Relaxed surfaces of CaCuIn3 (Pmma)

Miller indices refer to the conventional cell with roughly a = 7.4 Å, b = 4.4 Å, c = 13.8 Å. A slab's termination, or an adsorbate's site, needn't be the most stable one. Unless it was free, the lattice is the bulk crystal's, which may come from another functional.

A (211) slab (16 Ca, 16 Cu and 48 In atoms), relaxed in r2SCAN+rVV10:
80
Lattice="11.5185 0 0 3.4004 13.9513 0 0 0 25.1133" pbc="T T F"
In 12.115 4.821 7.475
In 13.779 13.364 7.744
Cu 9.578 4.213 7.87
In 6.967 4.728 7.865
In 9.747 6.779 8.004
Ca 2.087 0.233 8.084
Ca 3.835 5.778 8.068
Cu 11.288 12.645 8.113
In 8.718 13.211 8.151
In 4.626 2.505 8.302
Ca 7.828 1.595 8.354
In 6.853 7.798 8.371
In 12.63 7.794 8.448
In 4.011 9.054 8.461
In 6.476 11.046 8.614
Ca 9.645 9.939 8.827
In 11.015 2.277 8.922
Cu 2.13 3.187 8.863
In 12.809 10.771 9.124
Cu 3.9 11.648 9.066
Cu 6.196 3.475 10.373
In 8.832 4.254 10.35
In 10.516 12.807 10.629
Cu 7.94 11.954 10.678
In 3.58 4.174 10.845
Ca 11.981 5.21 10.875
In 6.288 6.079 10.883
Ca 13.693 13.547 11.031
In 1.403 1.838 11.135
In 3.447 7.278 11.128
In 5.359 12.708 11.083
Ca 4.54 0.965 11.219
In 9.173 7.243 11.156
In 12.068 8.417 11.411
In 3.187 10.375 11.418
Ca 6.289 9.295 11.536
Cu 10.323 2.531 11.709
In 7.679 1.694 11.777
Cu 12.06 11.009 11.935
In 9.387 10.251 12.075
In 5.532 3.701 13.038
Cu 2.859 2.942 13.179
In 7.24 12.257 13.336
Cu 4.595 11.42 13.404
Ca 8.63 4.656 13.578
In 11.732 3.576 13.696
In 2.85 5.535 13.703
Ca 10.379 12.986 13.894
In 9.56 1.244 14.03
In 5.746 6.709 13.958
In 11.472 6.674 13.985
In 13.516 12.114 13.979
Ca 1.226 0.404 14.082
In 8.631 7.872 14.23
Ca 2.938 8.742 14.238
In 11.339 9.778 14.268
Cu 6.979 1.997 14.435
In 4.403 1.144 14.485
Cu 8.722 10.476 14.74
In 6.087 9.697 14.763
Cu 11.019 2.303 16.047
In 2.11 3.18 15.989
In 3.904 11.674 16.191
Ca 5.274 4.013 16.286
Cu 12.788 10.764 16.251
In 8.443 2.905 16.499
In 10.908 4.898 16.652
In 2.289 6.157 16.666
In 8.066 6.154 16.742
In 10.293 11.446 16.811
Ca 7.091 12.356 16.759
In 6.201 0.741 16.962
Cu 3.631 1.306 17
Ca 11.084 8.173 17.046
Ca 12.832 13.718 17.029
In 5.172 7.173 17.109
In 7.952 9.223 17.248
Cu 5.341 9.738 17.243
In 1.14 0.587 17.369
In 2.804 9.13 17.638

A (014) slab (16 Ca, 16 Cu and 48 In atoms), relaxed in r2SCAN+rVV10:
80
Lattice="7.3717 0 0 0 22.3597 0 0 0 25.2305" pbc="T T F"
Ca 5.529 3.038 7.907
Cu 5.529 22.133 7.869
Cu 5.529 8.315 8.084
In 5.529 17.162 8.091
In 4.04 6.117 8.314
In 7.018 6.117 8.314
In 3.998 19.98 8.285
In 7.06 19.98 8.285
Ca 5.529 11.64 8.46
In 0.429 0.779 8.57
In 3.257 0.779 8.57
In 3.754 14.625 8.554
In 7.303 14.625 8.554
In 0.415 9.304 8.706
In 3.271 9.304 8.706
In 1.843 12.171 8.663
Ca 1.843 17.539 8.848
Ca 1.843 3.865 8.971
Cu 1.843 7.119 9.536
Cu 1.843 20.905 9.466
Cu 5.529 4.821 10.36
Cu 5.529 18.661 10.369
Ca 5.529 21.878 10.72
In 5.529 13.642 10.939
In 4.067 2.647 11.03
In 6.991 2.647 11.03
Ca 5.529 8.21 10.979
In 4.041 16.499 11.079
In 7.017 16.499 11.079
In 0.125 11.231 11.269
In 3.561 11.231 11.269
In 0.342 5.803 11.425
In 3.344 5.803 11.425
In 0.384 19.629 11.41
In 3.302 19.629 11.41
Ca 1.843 14.166 11.615
Ca 1.843 0.425 11.743
In 1.843 8.695 11.653
Cu 1.843 3.623 12.173
Cu 1.843 17.436 12.199
Cu 5.529 1.42 13.032
Cu 5.529 15.234 13.057
Ca 5.529 18.431 13.487
Ca 5.529 4.69 13.615
In 5.529 10.162 13.577
In 4.028 13.054 13.805
In 7.03 13.054 13.805
In 4.07 21.587 13.82
In 6.988 21.587 13.82
In 3.811 7.626 13.961
In 7.246 7.626 13.961
In 0.355 2.358 14.151
In 3.331 2.358 14.151
In 0.381 16.21 14.2
In 3.305 16.21 14.2
In 1.843 5.215 14.291
Ca 1.843 10.646 14.251
Ca 1.843 19.338 14.511
Cu 1.843 0.195 14.862
Cu 1.843 14.035 14.871
Cu 5.529 11.737 15.695
Cu 5.529 20.311 15.765
Ca 5.529 14.991 16.259
Ca 5.529 1.317 16.382
In 4.101 9.553 16.524
In 6.957 9.553 16.524
In 5.529 6.685 16.568
In 0.068 4.232 16.677
In 3.617 4.232 16.677
In 4.115 18.077 16.66
In 6.943 18.077 16.66
Ca 1.843 7.216 16.77
In 0.354 12.739 16.917
In 3.332 12.739 16.917
In 0.312 21.236 16.945
In 3.374 21.236 16.945
In 1.843 1.694 17.139
Cu 1.843 10.542 17.147
Ca 1.843 15.818 17.323
Cu 1.843 19.083 17.362

A (001) slab (8 Ca, 8 Cu and 24 In atoms), relaxed in r2SCAN+rVV10:
40
Lattice="7.3717 0 0 0 8.8507 0 0 0 28.6808" pbc="T T F"
In 0.177 0 7.726
In 3.509 0 7.726
In 5.529 2.094 8.573
In 5.529 6.757 8.573
Ca 1.843 2.224 9.599
Ca 1.843 6.627 9.599
In 4.064 4.425 10.493
In 6.994 4.425 10.493
In 4.061 0 10.715
In 6.996 0 10.715
Cu 5.529 2.24 11.339
Cu 5.529 6.611 11.339
Cu 1.843 4.425 11.978
Cu 1.843 0 12.137
In 0.387 2.225 12.813
In 3.299 2.225 12.813
In 0.387 6.626 12.813
In 3.299 6.626 12.813
Ca 5.529 4.425 13.607
Ca 5.529 0 13.707
Ca 1.843 4.425 14.974
Ca 1.843 0 15.074
In 4.073 2.201 15.868
In 6.984 2.201 15.868
In 4.073 6.65 15.868
In 6.984 6.65 15.868
Cu 5.529 4.425 16.544
Cu 5.529 0 16.702
Cu 1.843 2.185 17.342
Cu 1.843 6.665 17.342
In 0.376 4.425 17.966
In 3.31 4.425 17.966
In 0.378 0 18.188
In 3.308 0 18.188
Ca 5.529 2.201 19.081
Ca 5.529 6.649 19.081
In 1.843 2.332 20.107
In 1.843 6.519 20.107
In 3.863 4.425 20.955
In 7.195 4.425 20.955

A (214) slab (20 Ca, 20 Cu and 60 In atoms), relaxed in r2SCAN+rVV10:
100
Lattice="11.5185 0 0 2.083 17.7469 0 0 0 25.4652" pbc="T T F"
Ca 3.008 6.935 7.69
In 8.231 13.168 7.847
Ca 11.747 17.721 7.804
In 11.395 8.117 7.956
In 6.461 1.103 8.086
In 2.301 3.585 8.065
In 1.342 0.576 8.21
Cu 11.307 2.652 8.166
In 7.362 10.348 8.202
In 6.259 7.409 8.301
Cu 4.793 9.557 8.306
In 5.556 14.404 8.432
In 8.7 3.121 8.521
In 11.235 14.333 8.459
In 2.191 10.032 8.571
Cu 3.882 1.42 8.699
Ca 5.481 4.099 8.802
Cu 8.869 8.26 8.78
In 2.659 15.277 8.812
Ca 10.499 11.025 9.224
Ca 11.26 5.184 9.575
In 4.962 11.706 9.695
Ca 8.359 15.908 9.75
In 8.123 5.9 9.958
In 5.251 16.922 10.095
Cu 1.484 7.744 10.242
Cu 7.989 0.881 10.278
In 2.027 12.584 10.316
In 10.564 1.696 10.515
In 2.893 5.465 10.604
In 4.085 8.448 10.579
In 11.455 16.448 10.742
In 7.804 12.453 10.812
Cu 2.576 17.175 10.82
Cu 5.551 6.285 10.883
In 10.398 8.184 10.91
In 5.38 1.382 10.957
Ca 2.195 2.168 11.158
Ca 7.257 9.088 11.401
In 10.733 13.439 11.376
In 1.58 9.892 11.792
Ca 7.941 3.319 11.936
Ca 4.97 14.121 11.884
Cu 9.613 5.977 12.259
In 4.818 4.099 12.377
In 1.904 15.002 12.367
Cu 6.664 16.916 12.359
In 0.787 6.621 12.617
In 11.086 3.737 12.724
In 4.442 10.681 12.733
In 10.201 10.681 12.733
In 9.316 17.625 12.741
In 8.097 14.741 12.848
Cu 2.22 4.447 13.106
In 6.98 6.361 13.099
In 4.065 17.264 13.088
Cu 10.79 15.386 13.206
Ca 10.378 0.297 13.529
Ca 3.914 7.241 13.582
In 7.303 11.471 13.673
In 9.67 7.924 14.089
Ca 1.626 12.275 14.064
Ca 4.605 1.448 14.308
In 1.42 2.233 14.508
Cu 6.308 4.188 14.645
In 10.004 13.179 14.555
Cu 3.333 15.078 14.582
In 8.947 4.915 14.723
In 1.08 8.909 14.653
In 4.798 12.915 14.886
In 5.991 15.898 14.862
In 7.756 1.92 14.95
In 6.856 8.779 15.149
Cu 10.33 2.735 15.187
Cu 7.4 13.619 15.223
In 3.633 4.441 15.37
In 12.28 15.463 15.507
Ca 12.044 5.455 15.715
In 3.921 9.656 15.77
Ca 9.143 16.178 15.89
Ca 9.903 10.338 16.241
In 6.225 6.086 16.653
Cu 11.533 13.103 16.686
Ca 3.403 17.264 16.663
Cu 2.919 2.196 16.767
In 9.619 0.494 16.944
In 6.693 11.331 16.894
In 3.328 6.958 17.033
In 9.167 7.03 17.006
Cu 4.091 11.806 17.159
In 2.625 13.954 17.164
Cu 7.013 0.964 17.299
In 5.459 3.04 17.255
In 1.522 11.014 17.263
In 4.5 0.031 17.4
In 0.339 2.513 17.379
In 9.007 13.245 17.509
In 12.171 8.195 17.618
Ca 8.656 3.642 17.661
Ca 5.875 14.427 17.775

A (001) slab (4 Ca, 4 Cu and 12 In atoms), relaxed in r2SCAN+rVV10 with the first 7 atoms held:
20
Lattice="4.4253 0 0 0 7.3717 0 0 0 27.5299" pbc="T T F"
Cu 0 1.843 12.071
In 2.213 0.391 12.822
In 2.213 3.294 12.822
Ca 0 5.529 13.621
Ca 0 1.843 15.06
In 2.213 4.077 15.859
In 2.213 6.98 15.859
In 0 0.126 7.622
In 0 3.56 7.622
In 2.213 5.529 8.403
Ca 2.213 1.843 9.564
In 0 4.049 10.637
In 0 7.008 10.637
Cu 2.213 5.529 11.245
Cu 0 5.529 16.654
Cu 2.213 1.843 17.251
In 0 0.363 18.155
In 0 3.323 18.155
Ca 2.213 5.529 19.019
In 2.213 1.843 19.985

A (311) slab (20 Ca, 20 Cu and 60 In atoms), relaxed in r2SCAN+rVV10 with the first 35 atoms held:
100
Lattice="14.3597 0 0 -4.0914 14.6238 0 0 0 25.421" pbc="T T F"
In 2.186 6.66 10.767
In 3.357 9.753 10.835
In 10.869 7.105 10.97
Ca -2.043 10.25 11.126
Ca 6.416 10.608 11.335
In 5.134 7.312 11.544
Ca 3.852 4.016 11.754
Ca 12.312 4.374 11.963
In -0.601 7.519 12.118
In 6.911 4.871 12.254
In 8.083 7.964 12.322
In 3.549 0.82 12.42
Cu 0.795 5.169 12.428
In 0.763 2.42 12.503
Cu -0.524 12.684 12.546
In 6.498 1.818 12.606
In 12.233 1.216 12.708
Cu 9.428 5.575 12.665
In 9.447 2.816 12.791
Cu 8.109 13.091 12.784
In 0.822 10.296 12.889
In 1.994 13.388 12.957
In 9.505 10.741 13.093
Ca -3.407 13.886 13.248
Ca 5.052 14.244 13.457
In 3.77 10.948 13.667
Ca 2.489 7.651 13.877
Ca 10.948 8.009 14.085
In -1.965 11.155 14.241
In 5.547 8.507 14.376
In 6.719 11.6 14.444
In 2.186 4.456 14.542
Cu -0.568 8.805 14.55
In -0.601 6.055 14.626
Cu 2.204 1.696 14.668
Ca 10.996 11.958 7.629
Ca 2.454 11.269 7.742
In 2.417 0.29 7.757
In 5.603 12.177 7.941
In 10.933 0.704 7.99
In 2.163 8.081 8.047
In -0.59 9.953 8.124
In 10.842 8.57 8.31
Cu -0.5 12.581 8.26
In 3.358 3.063 8.435
In 5.148 9.043 8.424
In 8.203 10.283 8.397
Cu 2.269 5.448 8.477
In 4.803 5.962 8.53
Cu 8.029 12.924 8.532
In 12.053 3.548 8.665
Cu 10.85 5.89 8.66
Ca -0.692 6.641 8.812
Ca 7.858 7.006 9.232
In 6.452 3.57 9.498
Ca 5.214 0.414 9.622
Ca 13.744 0.781 9.631
In 8.371 1.192 9.79
In 0.71 3.865 9.886
In 9.381 4.251 10.096
Cu 2.169 1.546 10.314
Cu 0.816 9.074 10.389
In 0.827 11.84 10.368
In -1.961 13.454 10.381
In 3.81 12.85 10.48
Cu 10.796 1.951 10.565
Cu 9.451 9.458 10.647
In 9.546 12.213 10.569
In 6.742 13.849 10.684
In 5.08 5.469 14.712
In 10.88 4.808 14.82
In 8.07 6.428 14.85
Cu 8.087 9.192 14.806
Cu 10.864 2.11 14.898
In -0.469 14.004 15.12
In 4.668 2.396 15.182
In 8.226 14.419 15.347
Ca -0.673 2.863 15.592
In 6.562 0.038 15.743
Ca 7.776 3.251 15.679
Ca 1.063 11.261 15.976
Ca 9.6 11.64 16.392
In 0.993 0.107 16.586
Cu -1.934 12.372 16.562
Cu 0.872 5.357 16.68
In 4.126 12.292 16.681
Cu 6.653 12.815 16.721
In 9.662 0.59 16.77
In 0.679 8.021 16.816
In 3.774 9.249 16.789
Cu 9.463 5.707 16.928
In -1.951 9.708 16.913
In 9.487 8.332 17.088
In 2.179 2.96 17.247
In 6.767 10.151 17.154
In 3.233 6.265 17.275
In 10.65 3.349 17.461
Ca 6.476 6.906 17.541
Ca 12.285 6.319 17.569
In 5.077 3.903 17.748

A (212) slab (16 Ca, 16 Cu and 48 In atoms), relaxed in r2SCAN+rVV10 with the first 31 atoms held:
80
Lattice="11.5185 0 0 -4.7177 14.7885 0 0 0 25.4867" pbc="T T F"
Cu 6.28 3.887 10.849
In 8.94 4.632 10.873
In 1.261 11.241 11.118
Cu 3.921 11.986 11.142
Ca 4.58 1.207 11.271
In 1.45 2.061 11.299
In 3.62 4.43 11.359
Ca 0.521 5.488 11.513
In 7.71 1.83 11.855
Cu 10.339 2.639 11.865
In 6.28 6.331 11.863
In -2.359 7.394 12.304
In 3.4 7.394 12.304
In 0.521 8.457 12.744
Cu -3.538 12.15 12.742
In -0.909 12.958 12.752
Ca 6.28 9.301 13.094
In 3.181 10.358 13.248
In 5.351 12.728 13.308
Ca 2.221 13.582 13.336
Cu 2.88 2.802 13.465
In 5.54 3.547 13.49
In -2.14 10.157 13.734
Cu 0.521 10.902 13.758
Ca 1.179 0.122 13.887
In 9.568 0.976 13.916
In 0.219 3.346 13.976
Ca 8.639 4.403 14.129
In 4.31 0.745 14.471
Cu 6.939 1.554 14.481
In 2.88 5.246 14.479
In 10.349 0.29 7.423
Cu 3.133 14.323 7.662
In 5.277 0.174 7.926
Ca 2.062 1.155 7.938
Ca 1.481 11.681 7.993
In -1.677 12.838 7.995
In 0.614 5.697 8.161
Cu 9.601 5.002 8.403
In 4.68 12.307 8.365
Ca 7.869 2.346 8.477
In 4.683 3.257 8.625
In 6.97 5.489 8.571
Cu 7.254 13.252 8.555
Ca 3.834 6.51 8.957
In -1.784 7.489 9.035
In -0.46 2.924 9.154
Cu 2.152 3.831 9.267
In 1.077 8.456 9.627
In 6.822 8.383 9.653
In 3.957 9.647 9.844
Cu -0.122 13.242 10.152
In 2.468 14.076 10.186
Ca -1.838 10.443 10.404
In 6.585 11.416 10.509
In -2.734 13.868 10.68
Ca 5.631 14.673 10.734
In 5.776 6.294 14.811
In 0.047 6.421 15.027
Cu 4.654 10.951 15.345
In 7.236 11.886 15.509
In 8.615 7.325 15.574
Ca 2.996 8.287 15.775
In -0.186 9.309 16.02
In 2.126 11.552 15.983
Cu -0.531 1.685 16.099
Ca -1.083 12.451 16.138
In 2.063 2.52 16.238
Cu -2.835 9.804 16.206
In 6.125 9.071 16.526
Ca 4.666 13.749 16.58
In 8.4 2.089 16.668
Ca 5.202 3.213 16.703
In 1.459 14.676 16.726
Cu 3.592 0.472 16.962
In -0.664 4.196 17.166
In -3.624 14.53 17.155
In 7.871 5.066 17.416
In 2.214 5.328 17.461
In 5.174 6.487 17.781

A (213) slab (20 Ca, 20 Cu and 60 In atoms), relaxed in r2SCAN+rVV10:
100
Lattice="11.5185 0 0 -1.3174 16.0875 0 0 0 27.2694" pbc="T T F"
In 2.197 2.557 7.653
Ca 8.276 15.145 7.736
Cu 11.232 1.743 7.791
In 6.405 0.208 7.866
In 8.66 2.311 8.11
In -0.066 15.727 8.159
Ca 5.441 3.312 8.29
In 4.88 10.546 8.45
Cu 3.833 0.593 8.464
In 7.834 11.763 8.844
In 2.178 11.862 8.877
Ca -0.296 4.401 9
In -0.771 12.804 9.095
In 4.012 7.803 9.231
In 8.029 5.314 9.257
Cu 1.44 7.054 9.421
In 10.33 7.501 9.545
In 2.886 4.906 9.725
Ca 4.951 13.568 9.93
Cu 5.521 5.788 10.034
Cu 7.962 0.256 10.062
Ca 7.146 8.511 10.066
In 1.849 14.611 10.12
In 10.55 1.085 10.243
In 1.594 9.378 10.482
In 5.352 0.842 10.681
In 8.044 14.212 10.78
Ca 2.179 1.647 10.865
In 10.135 10.29 10.889
Cu -0.838 14.941 10.858
Ca 7.928 2.86 11.486
Cu 9.599 5.522 11.54
In 4.395 10.268 11.491
In 4.79 3.743 11.683
In 0.691 6.27 11.791
In 7.327 11.287 11.852
In 7.002 6.037 12.196
In 11.081 3.368 12.264
Ca 1.522 12.083 12.295
Cu 2.205 4.219 12.434
Cu 3.235 14.922 12.393
Ca 3.86 7.048 12.562
In 9.979 12.989 12.63
In 5.887 15.687 12.618
In 9.677 7.868 12.783
In 0.636 15.365 13.067
In 4.651 12.813 13.164
Ca 10.34 0.101 13.321
Cu 7.323 13.504 13.334
In 1.042 8.792 13.635
In 6.801 8.792 13.635
Ca 4.579 1.395 13.949
Cu 6.278 4.079 13.936
In 8.951 4.771 14.105
In 1.447 2.218 14.202
In 3.924 9.715 14.486
In 3.623 4.594 14.639
In 7.715 1.896 14.652
Ca 9.741 10.536 14.707
Cu -0.122 13.364 14.836
Cu 10.366 2.661 14.877
Ca 0.561 5.501 14.975
In 2.521 14.215 15.005
In 6.6 11.547 15.073
In 6.274 6.296 15.417
In 1.392 11.313 15.479
In 8.812 13.84 15.586
Cu 4.002 12.062 15.73
In 9.206 7.315 15.779
Ca 5.674 14.724 15.783
Cu 2.921 2.642 16.411
In 3.467 7.294 16.38
Ca -0.096 15.936 16.404
In 5.558 3.371 16.489
In 9.567 0.654 16.589
In 0.489 8.205 16.787
In 4.369 0.411 17.026
In 0.234 2.973 17.149
Cu 6.957 1.24 17.207
Ca 6.456 9.072 17.204
Cu 8.08 11.795 17.236
Ca 8.65 4.015 17.34
In -0.803 12.677 17.544
In 3.271 10.082 17.725
Cu 0.643 10.529 17.848
In 9.589 9.78 18.039
In 5.573 12.27 18.012
In 2.854 4.78 18.174
Ca 2.379 13.182 18.269
In -0.095 5.721 18.393
In 5.768 5.821 18.426
Cu 11.086 0.903 18.806
In 8.722 7.038 18.819
Ca 8.16 14.271 18.979
In 2.149 1.856 19.111
In 4.941 15.272 19.159
In 8.514 1.288 19.404
Ca 5.325 2.438 19.533
Cu 2.37 15.84 19.479
In -0.114 15.026 19.617

A (103) slab (12 Ca, 12 Cu and 36 In atoms), relaxed in r2SCAN+rVV10 with the first 24 atoms held:
60
Lattice="4.4253 0 0 0 25.994 0 0 0 26.2961" pbc="T T F"
Ca 0 14.641 11.038
In 2.213 1.417 11.405
In 0 3.59 11.395
In 2.213 5.762 11.384
Ca 0 18.532 11.751
In 2.213 20.854 12.245
In 0 25.11 12.275
Cu 0 22.483 12.369
Ca 2.213 9.378 12.544
In 0 11.781 12.812
In 2.213 16.121 12.893
Cu 2.213 13.424 13.007
In 0 6.725 13.332
Cu 2.213 0.026 13.656
In 2.213 23.323 13.771
In 0 1.669 13.852
Ca 2.213 4.073 14.119
Cu 0 16.962 14.294
In 0 14.335 14.389
In 2.213 18.591 14.418
Ca 0 20.912 14.912
In 2.213 7.688 15.279
In 0 9.861 15.269
In 2.213 12.034 15.258
In 2.213 25.736 7.324
In 2.213 21.363 7.568
In 0 23.55 7.669
Ca 0 12.178 7.886
In 2.213 14.531 8.212
In 0 18.758 8.243
Cu 0 16.054 8.55
Ca 2.213 3.107 8.685
In 0 5.531 8.73
In 2.213 9.728 8.853
Cu 2.213 7.06 9.18
In 0 0.47 9.405
In 2.213 17.037 9.761
Cu 2.213 19.722 9.765
In 0 21.346 9.974
Ca 2.213 23.8 10.346
In 0 8.053 10.351
Cu 0 10.655 10.449
In 2.213 12.253 10.501
Ca 0 24.849 15.651
In 2.213 1.219 16.16
Cu 0 2.785 16.213
In 0 5.374 16.305
Ca 2.213 15.617 16.43
In 0 18.134 16.735
Cu 2.213 19.799 16.819
In 2.213 22.496 16.865
In 0 12.814 17.212
Cu 2.213 6.377 17.474
In 2.213 3.731 17.832
Ca 2.213 10.187 17.846
In 0 7.846 17.968
Cu 0 23.484 18.136
In 0 20.808 18.26
In 2.213 24.979 18.452
Ca 0 1.325 18.794

A (011) slab (12 Ca, 12 Cu and 36 In atoms), relaxed in r2SCAN+rVV10:
60
Lattice="7.3717 0 0 0 14.3597 0 0 0 27.2066" pbc="T T F"
In 5.529 9.789 7.58
Ca 1.843 2.06 7.652
Ca 1.843 10.578 8.1
Cu 5.529 3.677 8.339
In 0.397 4.974 8.301
In 3.289 4.974 8.301
Cu 5.529 12.183 8.629
In 0.372 13.606 8.809
In 3.314 13.606 8.809
In 3.766 7.844 9.165
In 7.292 7.844 9.165
In 4.069 2.096 9.884
In 6.989 2.096 9.884
Cu 1.843 3.561 10.385
In 4.038 10.785 10.398
In 7.02 10.785 10.398
Ca 5.529 5.22 10.835
Cu 1.843 12.182 10.802
In 1.843 6.134 10.943
Ca 5.529 13.686 11.258
Ca 1.843 0.654 11.702
In 5.529 8.298 11.746
Ca 1.843 9.123 12.141
Cu 5.529 2.164 12.221
In 0.351 3.565 12.646
In 3.334 3.565 12.646
Cu 5.529 10.788 12.72
In 0.388 12.24 13.133
In 3.298 12.24 13.133
In 0 6.498 13.603
In 3.686 6.498 13.603
In 4.074 0.756 14.074
In 6.983 0.756 14.074
Cu 1.843 2.208 14.487
In 4.037 9.431 14.561
In 7.02 9.431 14.561
Cu 1.843 10.832 14.985
Ca 5.529 3.873 15.066
In 1.843 4.698 15.46
Ca 5.529 12.342 15.504
Ca 1.843 13.669 15.949
In 5.529 6.862 16.264
Cu 5.529 0.814 16.405
Ca 1.843 7.776 16.372
In 0.352 2.211 16.809
In 3.334 2.211 16.809
Cu 5.529 9.435 16.821
In 0.383 10.9 17.323
In 3.303 10.9 17.323
In 0.08 5.152 18.042
In 3.606 5.152 18.042
In 4.057 13.749 18.397
In 7 13.749 18.397
Cu 1.843 0.813 18.577
In 4.083 8.022 18.906
In 6.974 8.022 18.906
Cu 1.843 9.318 18.868
Ca 5.529 2.418 19.107
In 1.843 3.207 19.626
Ca 5.529 10.936 19.555

A (214) slab (20 Ca, 20 Cu and 60 In atoms), relaxed in r2SCAN+rVV10:
100
Lattice="11.5185 0 0 2.083 17.7469 0 0 0 26.6311" pbc="T T F"
In 2.879 15.139 7.83
Ca 11.084 5.096 8.281
Ca 8.419 15.823 8.418
In 7.974 6.306 8.575
In 10.403 1.766 8.655
In 11.613 16.44 8.68
In 5.213 16.956 8.652
Cu 7.941 0.758 8.794
In 2.801 5.562 8.885
Cu 1.324 7.695 8.864
In 3.858 8.503 8.877
In 5.316 1.257 9.046
In 2.307 12.542 9.134
In 8.093 12.464 9.092
In 10.252 8.211 9.237
Ca 2.077 2.257 9.347
Cu 5.43 6.444 9.342
Cu 2.558 17.373 9.267
In 10.926 13.437 9.525
Ca 7.066 9.25 9.773
Ca 7.824 3.356 10.14
In 1.392 9.88 10.189
Ca 5.091 13.979 10.304
In 4.687 4.078 10.52
In 1.848 15.129 10.84
Cu 9.582 5.941 10.868
Cu 6.66 16.759 10.861
In 4.318 10.709 11.036
In 10.113 10.742 11.02
In 9.192 17.621 11.134
In 10.973 3.647 11.167
In 12.197 6.616 11.163
In 8.112 14.62 11.36
Cu 10.725 15.424 11.439
Cu 2.109 4.427 11.453
In 6.972 6.391 11.488
In 4.051 17.285 11.506
Ca 10.249 0.382 11.713
Ca 3.828 7.261 12
In 7.267 11.617 11.953
Ca 4.505 1.513 12.504
In 9.678 8.008 12.532
Ca 1.612 12.271 12.473
Cu 6.165 4.191 12.821
In 1.379 2.249 12.906
In 10.082 13.207 12.96
Cu 3.324 15.087 13.003
In 8.872 4.837 13.232
In 7.654 1.944 13.305
In 1.042 8.873 13.316
In 6.801 8.873 13.316
In 5.948 15.803 13.326
In 4.729 12.91 13.399
Cu 10.278 2.66 13.628
In 3.519 4.54 13.671
In 12.223 15.498 13.725
Cu 7.436 13.556 13.81
In 3.924 9.739 14.099
Ca 9.097 16.233 14.127
Ca 11.99 5.476 14.158
Ca 9.774 10.486 14.631
In 6.335 6.13 14.678
Ca 3.352 17.365 14.918
In 9.55 0.462 15.125
In 6.629 11.355 15.143
Cu 2.876 2.323 15.193
Cu 11.492 13.32 15.178
In 5.49 3.127 15.271
In 4.409 0.126 15.497
In 1.405 11.131 15.468
In 2.628 14.1 15.464
In 3.489 7.005 15.611
In 9.283 7.038 15.595
Cu 6.942 0.988 15.77
In 11.753 2.618 15.791
Cu 4.02 11.806 15.763
In 8.915 13.669 16.111
Ca 8.51 3.768 16.327
In 12.209 7.867 16.442
Ca 5.778 14.391 16.491
Ca 6.536 8.497 16.859
In 2.675 4.31 17.106
Cu 8.172 11.303 17.289
Ca 11.525 15.49 17.285
Cu 11.043 0.374 17.364
In 3.35 9.536 17.394
In 11.295 5.205 17.497
In 5.509 5.282 17.539
In 8.286 16.49 17.585
In 10.8 12.185 17.746
In 9.744 9.244 17.754
Cu 12.278 10.052 17.767
Cu 5.661 16.989 17.837
In 8.389 0.791 17.979
In 1.988 1.307 17.951
In 3.198 15.981 17.976
In 5.627 11.441 18.056
Ca 5.182 1.924 18.214
Ca 2.517 12.651 18.35
In 10.722 2.608 18.801

A (213) slab (20 Ca, 20 Cu and 60 In atoms), relaxed in r2SCAN+rVV10:
100
Lattice="11.5185 0 0 -1.3174 16.0875 0 0 0 28.234" pbc="T T F"
In -0.55 12.786 7.839
In 10.307 1.087 8.162
Ca 4.951 13.553 8.247
Cu 7.857 0.191 8.292
In 1.767 14.735 8.365
In 5.265 0.753 8.542
In 8.121 14.178 8.574
Ca 2.032 1.779 8.778
Cu -0.887 15.191 8.941
In 4.646 10.224 9.338
Ca 7.768 2.872 9.493
In 10.368 10.375 9.45
In 4.587 3.814 9.747
In 7.469 11.309 9.687
In 0.51 6.288 9.754
Cu 9.485 5.516 9.876
In 6.863 5.991 10.101
In 10.967 3.398 10.227
Ca 1.666 11.952 10.415
Cu 2.086 4.298 10.48
Ca 3.707 7.045 10.506
Cu 3.249 14.789 10.572
In 5.799 15.667 10.732
In 9.954 13.159 10.809
In 9.588 7.85 10.896
In 0.632 15.403 11.146
Ca 10.263 0.184 11.331
In 4.7 12.691 11.287
In 6.704 8.781 11.445
Cu 7.302 13.506 11.355
In 0.957 8.795 11.598
Ca 4.505 1.353 11.983
Cu 6.162 4.023 12.05
In 1.371 2.264 12.16
In 8.788 4.761 12.27
In 3.873 9.769 12.309
In 7.639 1.859 12.727
In 3.563 4.562 12.662
Ca 9.69 10.525 12.797
Cu 10.291 2.708 12.92
Cu -0.107 13.414 12.968
Ca 0.433 5.56 13.069
In 6.633 11.488 13.104
In 2.492 14.169 13.11
In 6.252 6.324 13.401
In 1.283 11.263 13.616
In 8.765 13.884 13.595
Cu 3.956 11.972 13.821
Ca 5.615 14.671 13.815
In 3.4 7.296 14.117
In 9.16 7.296 14.117
Cu 2.845 2.619 14.413
Ca -0.131 16.008 14.419
In 9.554 0.708 14.639
In 5.517 3.329 14.618
In 0.548 8.268 14.833
In 4.309 0.422 15.124
In 0.168 3.104 15.13
Ca 6.367 9.031 15.165
Cu 6.908 1.177 15.266
Cu 8.028 11.883 15.314
Ca 8.629 4.066 15.437
In -0.839 12.733 15.507
In 3.238 10.03 15.572
In 2.928 4.823 15.925
In 9.531 9.831 15.964
In 5.429 12.328 16.074
Cu 0.639 10.568 16.184
Ca 2.296 13.239 16.251
In 5.844 5.797 16.636
In 0.096 5.811 16.789
Cu 11.017 1.086 16.879
In 2.101 1.901 16.947
Ca 8.057 14.407 16.903
In 4.852 15.277 17.088
In 8.731 6.742 17.338
In 8.366 1.432 17.425
In -0.316 15.012 17.502
Ca 3.094 7.547 17.728
Cu 2.235 15.891 17.662
Ca 5.134 2.64 17.819
Cu 4.715 10.294 17.754
In 7.353 11.194 18.007
In -0.063 8.6 18.133
Cu 8.834 9.075 18.358
In 10.85 3.282 18.547
In 6.291 8.303 18.48
In 2.213 10.778 18.487
Ca 10.551 11.72 18.741
In 7.952 4.217 18.784
In 2.155 4.368 18.896
Cu 6.37 15.488 19.293
Ca 4.768 12.813 19.456
In 10.198 0.414 19.66
In 1.536 13.839 19.692
Cu -1.056 14.4 19.942
In 3.716 15.944 19.869
Ca 1.85 1.039 19.987
In 8.012 13.504 20.072
In 7.351 1.806 20.395
